Relaxed crystal structures

YNiIr (Imma), relaxed in r2SCAN:
{"group": "Imma", "cell": {"a": 5.036, "b": 5.366, "c": 7.29}, "sites": [["Y", "4e", 0, 0.25, 0.6219], ["Ni", "4c", 0.25, 0.25, 0.25], ["Ir", "4a", 0, 0, 0]]}

VNiSi (Pnma), no spin, relaxed in r2SCAN:
{"group": "Pnma", "cell": {"a": 5.967, "b": 3.493, "c": 6.884}, "sites": [["V", "4c", 0.0267, 0.25, 0.6635], ["Ni", "4c", 0.1459, 0.25, 0.0604], ["Si", "4c", 0.2721, 0.25, 0.3687]]}

NiSiP (P213), relaxed in r2SCAN:
{"group": "P2_13", "cell": {"a": 5.512}, "sites": [["Ni", "4a", 0.0083, 0.0083, 0.0083], ["Si", "4a", 0.3853, 0.3853, 0.3853], ["P", "4a", 0.6226, 0.6226, 0.6226]]}
